Relaxed structures: P21/m HfTe3(001) on Ia-3 La2O3(110)

4 cells of HfTe3(001) on 1 of La2O3(110), with [1-20] along [1-1-1]; the film is strained by +2.0% and −4.0% in the plane and +0.3% along its normal. The learned potential PET-MAD placed the film on the substrate, for up to three pairs of terminations. DFT then relaxed up to 6 Å on each side of the interface, with the rest of the substrate held and the rest of the film rigid, and the same atoms of each slab alone.

The interface (16 Hf, 40 La, 60 O and 48 Te atoms), relaxed in r2SCAN+rVV10:
164
Lattice="9.8162 0 0 -3.2721 9.2548 0 0 0 51.2" pbc="T T F"
O 0.89 4.561 6.532
La 4.711 0.272 6.589
O 4.1 2.507 6.601
O 7.115 6.402 6.733
La 1.665 2.4 6.82
La 4.948 6.988 6.794
O 2.652 7.501 6.812
La -1.365 4.477 6.979
O 2.568 0.045 7.144
O -0.659 2.122 7.07
La 1.816 5.771 8.309
O 4.325 5.663 8.516
O 5.628 8.332 8.476
O 5.627 0.937 8.562
La -1.796 7.83 8.599
La 4.753 3.272 8.696
O 2.262 3.368 8.84
O 7.13 3.611 8.791
O -0.551 5.779 8.793
La 8.031 1.32 8.907
O -0.788 9.168 10.391
O 2.236 6.903 10.456
La 4.723 7.082 10.488
O -0.532 2.456 10.614
La 4.898 0.006 10.693
La -1.616 4.638 10.694
O 7.094 6.813 10.744
La 1.826 2.185 10.904
O 4.312 2.358 10.903
O 7.343 0.053 10.986
La -1.45 7.966 12.445
O 7.095 3.458 12.516
O 4.314 5.945 12.53
O -0.551 5.642 12.605
La 8.367 1.421 12.673
O 2.231 3.675 12.741
La 1.822 6.048 12.673
O 0.895 0.901 12.831
O 0.895 8.362 12.816
La 4.722 3.602 12.902
La 7.994 4.759 14.448
O 4.167 9.246 14.377
O -2.488 7.166 14.466
O 4.056 2.019 14.587
La 1.636 2.314 14.677
La 4.908 6.941 14.677
O -0.784 2.609 14.766
O 2.488 6.716 14.888
La 1.822 9.123 14.905
O 5.649 4.636 14.977
La 8.367 1.025 16.452
O 2.377 3.726 16.523
O -0.895 5.52 16.538
O 1.041 0.953 16.613
La 4.722 3.207 16.681
La -1.823 7.834 16.681
O 0.551 8.241 16.749
O 5.993 1.169 16.838
O 5.503 7.937 16.823
La 1.45 5.916 16.909
O 5.76 4.558 18.384
O 8.775 2.271 18.474
La 1.45 2.446 18.456
O 2.721 7.071 18.595
La 4.908 0 18.684
La -1.636 4.627 18.684
O 3.823 2.184 18.774
La 5.095 6.809 18.913
O -2.231 6.984 18.895
O 0.784 4.697 18.985
O 1.042 1.301 20.538
La 5.102 3.35 20.474
O 0.532 8.07 20.511
O 6.002 1.006 20.612
La 8.36 1.431 20.684
La 1.833 6.034 20.685
O 5.506 8.315 20.731
O 7.457 3.77 20.841
O 4.171 5.537 20.822
La -1.843 8.229 20.889
O 4.039 2.493 22.446
O 0.949 4.595 22.428
La 4.721 0.088 22.459
O 7.31 6.685 22.642
La 1.627 2.292 22.729
La 4.867 6.966 22.753
O 2.466 7.208 22.765
O 9.014 2.107 22.9
La -1.453 4.527 22.991
O -0.904 9.231 23.039
O 4.24 5.381 24.309
O 5.755 0.908 24.399
La 1.848 5.553 24.423
O 5.764 8.534 24.39
La 4.693 3.158 24.612
O 7.049 3.486 24.576
La -1.848 7.832 24.571
O -0.442 6.071 24.657
La 7.903 1.297 24.766
O 2.267 3.268 24.758
Te 0.799 4.476 27.899
Te 5.684 4.46 27.937
Te 2.426 6.797 27.884
Te 7.318 6.763 27.927
Te -0.861 9.092 27.867
Te 4.046 2.142 27.968
Te 8.983 2.179 27.967
Te 4.057 9.098 27.96
Hf 3.231 4.477 29.534
Hf -0.031 6.774 29.513
Hf 6.515 9.088 29.539
Hf 6.506 2.162 29.557
Te 1.595 9.091 30.747
Te 1.604 2.151 30.75
Te 8.149 4.476 30.752
Te 4.876 6.784 30.752
Te 8.151 0.996 31.766
Te 4.866 3.314 31.768
Te 1.597 5.632 31.755
Te -1.668 7.933 31.757
Hf 3.238 0.997 32.923
Hf -0.034 3.311 32.923
Hf 6.51 5.624 32.923
Hf 3.238 7.938 32.923
Te 0.81 0.998 34.553
Te 5.646 0.977 34.613
Te 2.374 3.29 34.613
Te 7.354 3.311 34.553
Te -0.899 5.604 34.613
Te 4.082 5.625 34.553
Te 0.81 7.939 34.553
Te 5.646 7.918 34.613
Te 3.185 0.944 38.021
Te 8.15 0.979 37.956
Te -0.087 3.257 38.021
Te 4.878 3.292 37.956
Te 1.605 5.606 37.956
Te 6.457 5.571 38.021
Te -1.667 7.92 37.956
Te 3.185 7.885 38.021
Hf 0.752 0.944 39.648
Hf 7.296 3.258 39.648
Hf 4.024 5.572 39.648
Hf 0.752 7.885 39.648
Te 5.658 0.949 40.843
Te 2.386 3.262 40.843
Te -0.886 5.576 40.843
Te 5.658 7.89 40.843
Te 8.927 2.096 41.821
Te 5.655 4.41 41.821
Te 2.383 6.724 41.821
Te -0.889 9.037 41.821
Hf 4.022 2.104 43.021
Hf 0.75 4.418 43.021
Hf 7.294 6.731 43.021
Hf 4.022 9.045 43.021
Te 1.568 2.111 44.651
Te 6.463 2.079 44.692
Te 3.191 4.393 44.692
Te 8.112 4.425 44.651
Te -0.081 6.706 44.692
Te 4.84 6.738 44.651
Te 6.463 9.02 44.692
Te 1.568 9.052 44.651

The strained slab of P21/m HfTe3(001) alone (16 Hf and 48 Te atoms), relaxed in r2SCAN+rVV10:
64
Lattice="9.8162 0 0 -3.2721 9.2548 0 0 0 30.24" pbc="T T F"
Te 4.149 2.286 6.53
Te 0.879 4.601 6.528
Te -2.395 6.913 6.53
Te 4.15 9.228 6.529
Te 8.982 2.189 6.898
Te 5.709 4.501 6.896
Te 2.438 6.816 6.897
Te -0.835 9.129 6.895
Hf 6.494 2.137 8.39
Hf 3.223 4.45 8.389
Hf -0.05 6.765 8.389
Hf 6.495 9.078 8.389
Te 1.596 2.15 9.557
Te 8.14 4.464 9.557
Te 4.868 6.778 9.557
Te 1.596 9.092 9.557
Te 8.13 0.981 10.579
Te 4.858 3.295 10.579
Te 1.586 5.609 10.579
Te -1.686 7.923 10.579
Hf 3.229 0.988 11.756
Hf -0.043 3.301 11.756
Hf 6.501 5.615 11.756
Hf 3.229 7.929 11.756
Te 0.8 0.988 13.387
Te 5.636 0.967 13.446
Te 2.364 3.281 13.446
Te 7.344 3.302 13.387
Te -0.908 5.594 13.446
Te 4.072 5.616 13.387
Te 0.8 7.929 13.387
Te 5.636 7.908 13.446
Te 8.14 0.969 16.789
Te 4.868 3.283 16.789
Te 1.596 5.597 16.789
Te -1.677 7.91 16.789
Te 3.176 0.934 16.854
Te -0.096 3.248 16.854
Te 6.448 5.561 16.854
Te 3.176 7.875 16.854
Hf 0.742 0.935 18.482
Hf 7.286 3.248 18.482
Hf 4.014 5.562 18.482
Hf 0.742 7.876 18.482
Te 5.648 0.939 19.676
Te 2.376 3.253 19.676
Te -0.896 5.567 19.676
Te 5.648 7.88 19.676
Te 8.917 2.087 20.654
Te 5.645 4.401 20.654
Te 2.373 6.714 20.654
Te -0.899 9.028 20.654
Hf 4.012 2.095 21.854
Hf 0.74 4.408 21.854
Hf 7.284 6.722 21.854
Hf 4.012 9.036 21.854
Te 1.558 2.102 23.484
Te 6.453 2.07 23.525
Te 3.181 4.383 23.525
Te 8.102 4.415 23.484
Te -0.091 6.697 23.525
Te 4.83 6.729 23.484
Te 1.558 9.043 23.484
Te 6.453 9.011 23.525

The interface (16 Hf, 40 La, 60 O and 48 Te atoms), relaxed in r2SCAN+rVV10:
164
Lattice="9.8162 0 0 -3.2721 9.2548 0 0 0 51.2" pbc="T T F"
La 1.867 5.608 6.543
O 5.573 0.933 6.594
O 5.866 8.563 6.639
O 4.21 5.542 6.726
La 4.71 3.201 6.783
O -0.43 5.976 6.834
La -1.835 7.83 6.75
La 7.859 1.274 6.946
O 2.182 3.456 6.947
O 6.941 3.511 7.041
La 4.751 7.072 8.341
O -0.828 9.176 8.259
O 2.235 6.875 8.424
O -0.577 2.401 8.569
La -1.573 4.601 8.564
La 1.604 9.248 8.615
O 7.155 6.83 8.664
O 7.274 0.117 8.911
La 1.767 2.192 8.877
O 4.268 2.349 8.896
O 7.106 3.474 10.487
O 4.337 5.976 10.477
La -1.453 7.955 10.455
O -0.543 5.659 10.597
La 8.341 1.429 10.652
O 2.224 3.686 10.726
La 1.822 6.041 10.654
O 0.886 0.883 10.804
O 0.866 8.359 10.789
La 4.739 3.617 10.862
O 4.167 9.246 12.334
La 7.994 4.759 12.406
O -2.488 7.166 12.423
O 4.056 2.019 12.544
La 1.636 2.314 12.634
La 4.908 6.941 12.634
O -0.784 2.609 12.724
O 2.488 6.716 12.845
O 5.649 4.636 12.934
La 1.822 9.123 12.862
La 8.367 1.025 14.409
O 2.377 3.726 14.48
O -0.895 5.52 14.495
O 1.041 0.953 14.57
La 4.722 3.207 14.638
La -1.823 7.834 14.638
O 0.551 8.241 14.706
O 5.993 1.169 14.795
O 5.503 7.937 14.78
La 1.45 5.916 14.866
O 5.76 4.558 16.341
O 8.775 2.271 16.431
La 1.45 2.446 16.413
La 4.908 0 16.641
La -1.636 4.627 16.641
O 2.721 7.071 16.552
O 3.823 2.184 16.731
O 0.784 4.697 16.942
La 5.095 6.809 16.87
O -2.231 6.984 16.852
La 5.095 3.339 18.417
O 1.041 1.318 18.502
O 0.551 8.085 18.488
O 5.993 1.014 18.577
La 8.367 1.421 18.645
La 1.822 6.048 18.645
O 5.503 8.302 18.713
O 7.439 3.735 18.788
O 4.167 5.529 18.803
La -1.823 8.23 18.874
O 0.873 4.619 20.34
La 4.715 0.139 20.429
O 4.058 2.538 20.43
La 1.637 2.299 20.643
O 7.326 6.64 20.578
La 4.906 6.959 20.649
O 2.487 7.247 20.715
O 9.026 2.079 20.867
La -1.441 4.488 20.858
O -0.913 9.249 20.936
La 1.84 5.681 22.424
O 5.67 0.932 22.512
O 4.291 5.61 22.551
O 5.626 8.351 22.556
La 4.752 3.252 22.651
La -1.845 7.827 22.72
O 2.283 3.311 22.762
O 7.148 3.63 22.785
O -0.555 5.785 22.845
La 8.053 1.31 22.996
O 2.495 0.09 24.164
O 2.267 7.047 24.256
O -0.341 2.678 24.409
La 4.662 7.141 24.405
La -1.596 4.654 24.539
La 4.945 0.048 24.572
O 6.906 6.484 24.553
La 1.932 2.174 24.727
O 7.27 0.061 24.849
O 4.247 2.38 24.767
Te 7.144 3.413 27.818
Te 3.879 5.728 27.814
Te 0.595 1.09 27.882
Te -1.025 5.735 27.917
Te 0.608 8.047 27.862
Te 5.507 8.051 27.915
Te 5.513 1.11 27.972
Te 2.245 3.433 27.965
Hf 3.045 1.08 29.522
Hf -0.238 3.394 29.504
Hf 6.317 5.718 29.483
Hf 3.056 8.026 29.503
Te 7.954 1.09 30.718
Te 4.687 3.406 30.718
Te 1.408 5.715 30.718
Te -1.864 8.021 30.717
Te 1.399 2.242 31.732
Te 7.944 4.552 31.723
Te 4.682 6.859 31.721
Te 1.408 9.176 31.733
Hf 6.314 2.236 32.892
Hf 3.042 4.549 32.892
Hf -0.23 6.863 32.892
Hf 6.314 9.177 32.892
Te 3.886 2.236 34.523
Te 0.614 4.55 34.523
Te 7.158 6.864 34.523
Te 3.886 9.178 34.523
Te 8.721 2.215 34.582
Te 5.449 4.529 34.582
Te 2.177 6.843 34.582
Te -1.095 9.156 34.582
Te 1.409 2.217 37.925
Te 7.953 4.531 37.925
Te 4.681 6.845 37.925
Te 1.409 9.158 37.925
Te 6.261 2.182 37.99
Te 2.989 4.496 37.99
Te -0.283 6.81 37.99
Te 6.261 9.123 37.99
Hf 3.827 2.183 39.618
Hf 0.555 4.497 39.618
Hf 7.099 6.81 39.618
Hf 3.827 9.124 39.618
Te 8.733 2.187 40.812
Te 5.461 4.501 40.812
Te 2.189 6.815 40.812
Te -1.083 9.129 40.812
Te 5.458 1.021 41.79
Te 2.186 3.335 41.79
Te -1.086 5.649 41.79
Te 5.458 7.962 41.79
Hf 0.553 1.029 42.99
Hf 7.097 3.343 42.99
Hf 3.825 5.656 42.99
Hf 0.553 7.97 42.99
Te 7.916 1.036 44.62
Te 4.643 3.35 44.62
Te 1.371 5.663 44.62
Te -1.901 7.977 44.62
Te 2.994 1.004 44.661
Te -0.278 3.318 44.661
Te 6.266 5.631 44.661
Te 2.994 7.945 44.661
